Relaxed structures: CsCaAt3

In CsCaAt3, one Cs atom in 6 was replaced by K, Rb or Ba. All runs used one cell of 30 atoms, in which the atoms and the lattice relaxed.

CsCaAt3 (P63/mmc), relaxed in PBEsol (our DFT code):
{"group": "P6_3/mmc", "cell": {"a": 8.513, "c": 7.565}, "sites": [["At", "6h", 0.1731, 0.3462, 0.75], ["Ca", "2a", 0, 0, 0], ["Cs", "2c", "1/3", "2/3", 0.25]]}

CsCaAt3 (P63/mmc), relaxed in HSE06 (VASP):
{"group": "P6_3/mmc", "cell": {"a": 8.734, "c": 7.773}, "sites": [["At", "6h", 0.1696, 0.3391, 0.75], ["Ca", "2a", 0, 0, 0], ["Cs", "2c", "1/3", "2/3", 0.25]]}

K substituting for Cs in CsCaAt3 (P63/mmc), 1 in 6, relaxed in r2SCAN (our DFT code) (doubtful: a reported test of magnetic order or of stability may not show what is said of it):
{"group": "R32", "cell": {"a": 15.058, "c": 23.115}, "sites": [["At", "9d", 0, 0.4964, 0], ["At", "9e", 0, 0.8373, 0.5], ["At", "18f", 0.0003, 0.838, 0.8329], ["At", "18f", 0.0032, 0.497, 0.6668], ["Ca", "18f", 0.0002, 0.6676, 0.9166], ["Cs", "6c", 0, 0, 0.3335], ["Cs", "9e", 0, 0.3334, 0.5], ["K", "3a", 0, 0, 0]]}

K substituting for Cs in CsCaAt3 (P63/mmc), 1 in 6, relaxed in PBEsol (our DFT code) (doubtful: a reported test of magnetic order or of stability may not show what is said of it):
{"group": "R32", "cell": {"a": 14.715, "c": 22.691}, "sites": [["At", "9d", 0, 0.4937, 0], ["At", "9e", 0, 0.8398, 0.5], ["At", "18f", 0.0002, 0.8402, 0.8332], ["At", "18f", 0.0027, 0.4946, 0.6667], ["Ca", "18f", 0.0002, 0.6672, 0.9166], ["Cs", "6c", 0, 0, 0.3334], ["Cs", "9e", 0, 0.3334, 0.5], ["K", "3a", 0, 0, 0]]}

K substituting for Cs in CsCaAt3 (P63/mmc), 1 in 6, relaxed in HSE06 (VASP) (doubtful: a reported test of magnetic order or of stability may not show what is said of it):
{"group": "R32", "cell": {"a": 15.085, "c": 23.325}, "sites": [["At", "9d", 0, 0.4977, 0], ["At", "9e", 0, 0.8361, 0.5], ["At", "18f", 0.0006, 0.8372, 0.8327], ["At", "18f", 0.004, 0.4982, 0.6669], ["Ca", "18f", 0.0003, 0.6679, 0.9167], ["Cs", "6c", 0, 0, 0.3334], ["Cs", "9e", 0, 0.3334, 0.5], ["K", "3a", 0, 0, 0]]}

Rb substituting for Cs in CsCaAt3 (P63/mmc), 1 in 6, relaxed in r2SCAN (our DFT code) (doubtful: a reported test of magnetic order or of stability may not show what is said of it):
{"group": "R32", "cell": {"a": 15.071, "c": 23.113}, "sites": [["At", "9d", 0, 0.8374, 0], ["At", "9e", 0, 0.4962, 0.5], ["At", "18f", 0, 0.8377, 0.3331], ["At", "18f", 0.0019, 0.4966, 0.1667], ["Ca", "18f", 0.0001, 0.6672, 0.4166], ["Cs", "6c", 0, 0, 0.1665], ["Cs", "9d", 0, 0.3334, 0], ["Rb", "3b", 0, 0, 0.5]]}

Rb substituting for Cs in CsCaAt3 (P63/mmc), 1 in 6, relaxed in PBEsol (our DFT code) (doubtful: a reported test of magnetic order or of stability may not show what is said of it):
{"group": "R32", "cell": {"a": 14.728, "c": 22.692}, "sites": [["At", "9d", 0, 0.4936, 0], ["At", "9e", 0, 0.8398, 0.5], ["At", "18f", 0.0001, 0.84, 0.8332], ["At", "18f", 0.0015, 0.4941, 0.6667], ["Ca", "18f", 0.0001, 0.667, 0.9167], ["Cs", "6c", 0, 0, 0.3334], ["Cs", "9e", 0, 0.3334, 0.5], ["Rb", "3a", 0, 0, 0]]}

Rb substituting for Cs in CsCaAt3 (P63/mmc), 1 in 6, relaxed in HSE06 (VASP) (doubtful: a reported test of magnetic order or of stability may not show what is said of it):
{"group": "R32", "cell": {"a": 15.102, "c": 23.325}, "sites": [["At", "9d", 0, 0.4974, 0], ["At", "9e", 0, 0.8362, 0.5], ["At", "18f", 0.0003, 0.8367, 0.833], ["At", "18f", 0.0023, 0.4977, 0.6668], ["Ca", "18f", 0.0001, 0.6674, 0.9167], ["Cs", "6c", 0, 0, 0.3335], ["Cs", "9e", 0, 0.3334, 0.5], ["Rb", "3a", 0, 0, 0]]}

Ba substituting for Cs in CsCaAt3 (P63/mmc), 1 in 6, spin-polarized, relaxed in r2SCAN (our DFT code) (doubtful: a reported test of magnetic order or of stability may not show what is said of it):
{"group": "R32", "cell": {"a": 15.021, "c": 23.267}, "sites": [["At", "9d", 0, 0.4982, 0], ["At", "9e", 0, 0.8371, 0.5], ["At", "18f", 0.0022, 0.8394, 0.8315], ["At", "18f", 0.0128, 0.5012, 0.6674], ["Ba", "3a", 0, 0, 0], ["Ca", "18f", 0.0006, 0.6692, 0.9161], ["Cs", "6c", 0, 0, 0.3336], ["Cs", "9e", 0, 0.3333, 0.5]]}

Ba substituting for Cs in CsCaAt3 (P63/mmc), 1 in 6, spin-polarized, relaxed in PBEsol (our DFT code) (doubtful: a reported test of magnetic order or of stability may not show what is said of it):
{"group": "R32", "cell": {"a": 14.678, "c": 22.323}, "sites": [["At", "9d", 0, 0.8405, 0], ["At", "9e", 0, 0.4919, 0.5], ["At", "18f", 0.0029, 0.8448, 0.3346], ["At", "18f", 0.0161, 0.5003, 0.1674], ["Ba", "3b", 0, 0, 0.5], ["Ca", "18f", 0.0004, 0.6682, 0.2504], ["Cs", "6c", 0, 0, 0.1659], ["Cs", "9d", 0, 0.3322, 0]]}

Ba substituting for Cs in CsCaAt3 (P63/mmc), 1 in 6, spin-polarized, relaxed in HSE06 (VASP) (doubtful: a reported test of magnetic order or of stability may not show what is said of it):
{"group": "R32", "cell": {"a": 15.042, "c": 23.422}, "sites": [["At", "9d", 0, 0.8359, 0], ["At", "9e", 0, 0.4998, 0.5], ["At", "18f", 0.0023, 0.8389, 0.3314], ["At", "18f", 0.0149, 0.5028, 0.1673], ["Ba", "3b", 0, 0, 0.5], ["Ca", "18f", 0.0006, 0.6697, 0.4161], ["Cs", "6c", 0, 0, 0.1669], ["Cs", "9d", 0, 0.3336, 0]]}
